Relaxed structures from a DFT study of a free-standing 1.09 nm diameter [110] nanowire of Nb (Im-3m); 24 atoms per repeat

They can include metastable forms, forms that only their symmetry keeps from distorting, and reference structures, such as a clean host or a free molecule. Many lattices were held, and may come from another functional.

A wire (24 Nb atoms), relaxed in PBEsol:
24
Lattice="4.695 0 0 0 21.2 0 0 -10.6 18.3597" pbc="T F F"
Nb 2.348 5.3 5.81
Nb 0 3.69 5.865
Nb 0 6.91 5.866
Nb 2.347 2.063 6.01
Nb 2.348 8.537 6.01
Nb 0 2.043 8.032
Nb 0 5.3 8.031
Nb 0 8.557 8.032
Nb 2.347 0.603 8.125
Nb 2.347 3.676 8.056
Nb 2.347 6.924 8.056
Nb 2.347 9.997 8.125
Nb 0 0.603 10.234
Nb 0 9.997 10.234
Nb 2.348 2.043 10.328
Nb 0 3.676 10.304
Nb 2.348 5.3 10.329
Nb 0 6.924 10.304
Nb 2.348 8.557 10.328
Nb 0 2.063 12.35
Nb 0 8.537 12.35
Nb 2.347 3.69 12.494
Nb 0 5.3 12.549
Nb 2.347 6.91 12.494

A wire (24 Nb atoms), relaxed in r2SCAN:
24
Lattice="4.695 0 0 0 21.2 0 0 -10.6 18.3597" pbc="T F F"
Nb 0 3.69 5.813
Nb 2.348 5.3 5.755
Nb 0 6.91 5.813
Nb 2.347 2.027 5.943
Nb 2.348 8.573 5.943
Nb 0 2.001 8.021
Nb 2.348 3.647 8.034
Nb 0 5.3 8.022
Nb 2.348 6.953 8.035
Nb 0 8.599 8.021
Nb 2.347 0.546 8.102
Nb 2.348 10.054 8.102
Nb 0 0.546 10.258
Nb 2.347 2.001 10.339
Nb 0 3.647 10.325
Nb 2.347 5.3 10.338
Nb 0 6.953 10.325
Nb 2.347 8.599 10.339
Nb 0 10.054 10.258
Nb 0 2.027 12.417
Nb 0 8.573 12.417
Nb 2.348 3.69 12.547
Nb 2.347 6.91 12.547
Nb 0 5.3 12.605
